Relaxed crystal structures

ScIn2Ga3O9 (P63cm), relaxed in r2SCAN:
{"group": "P6_3cm", "cell": {"a": 5.76, "c": 11.763}, "sites": [["Sc", "2a", 0, 0, 0], ["In", "4b", "1/3", "2/3", 0.0339], ["Ga", "6c", 0.3336, 0, 0.2731], ["O", "2a", 0, 0, 0.2974], ["O", "4b", "1/3", "2/3", 0.2629], ["O", "6c", 0.3065, 0, 0.1097], ["O", "6c", 0.3485, 0, 0.4374]]}

Ga2Al4O9 (P63cm), relaxed in r2SCAN:
{"group": "P6_3cm", "cell": {"a": 4.966, "c": 13.547}, "sites": [["Al", "2a", 0, 0, 0.243], ["Ga", "4b", "1/3", "2/3", 0.3611], ["Al", "6c", 0.6764, 0, 0.0729], ["O", "2a", 0, 0, 0.0027], ["O", "4b", "1/3", "2/3", 0.0013], ["O", "6c", 0.3134, 0, 0.148], ["O", "6c", 0.6883, 0, 0.3186]]}

YIn2Ga3O9 (P63cm), relaxed in r2SCAN:
{"group": "P6_3cm", "cell": {"a": 5.846, "c": 11.877}, "sites": [["Y", "2a", 0, 0, 0], ["In", "4b", "1/3", "2/3", 0.0348], ["Ga", "6c", 0.3398, 0, 0.2741], ["O", "2a", 0, 0, 0.2952], ["O", "4b", "1/3", "2/3", 0.2638], ["O", "6c", 0.3203, 0, 0.1125], ["O", "6c", 0.3658, 0, 0.436]]}

In2Ga4O9 (P63/mcm), relaxed in r2SCAN:
{"group": "P6_3/mcm", "cell": {"a": 5.642, "c": 11.996}, "sites": [["In", "4d", "1/3", "2/3", 0], ["Ga", "2b", 0, 0, 0], ["Ga", "6g", 0.3286, 0, 0.25], ["O", "2a", 0, 0, 0.25], ["O", "4c", "1/3", "2/3", 0.25], ["O", "12k", 0.3136, 0, 0.0852]]}

SmIn2Ga3O9 (P63cm), relaxed in r2SCAN:
{"group": "P6_3cm", "cell": {"a": 5.881, "c": 11.94}, "sites": [["Sm", "2a", 0, 0, 0], ["In", "4b", "1/3", "2/3", 0.0358], ["Ga", "6c", 0.3429, 0, 0.2752], ["O", "2a", 0, 0, 0.2945], ["O", "4b", "1/3", "2/3", 0.2655], ["O", "6c", 0.327, 0, 0.1147], ["O", "6c", 0.3737, 0, 0.4362]]}
